Relaxed crystal structures

Sr3P6O6N8 (P-3), relaxed in r2SCAN:
{"group": "P-3", "cell": {"a": 7.312, "c": 6.031}, "sites": [["Sr", "1a", 0, 0, 0], ["Sr", "2d", "1/3", "2/3", 0.1158], ["P", "6g", 0.176, 0.3982, 0.6104], ["O", "6g", 0.0739, 0.3641, 0.8387], ["N", "2d", "1/3", "2/3", 0.58], ["N", "6g", 0.0275, 0.3302, 0.3942]]}

Sr5Br8Cl2 (P4/n), relaxed in r2SCAN:
{"group": "P4/n", "origin": 2, "cell": {"a": 11.52, "c": 7.03}, "sites": [["Sr", "2c", 0.25, 0.25, 0.1388], ["Sr", "8g", 0.0958, 0.6067, 0.2493], ["Br", "8g", 0.0365, 0.3419, 0.3733], ["Br", "8g", 0.0401, 0.1601, 0.8924], ["Cl", "2a", 0.25, 0.75, 0], ["Cl", "2b", 0.25, 0.75, 0.5]]}
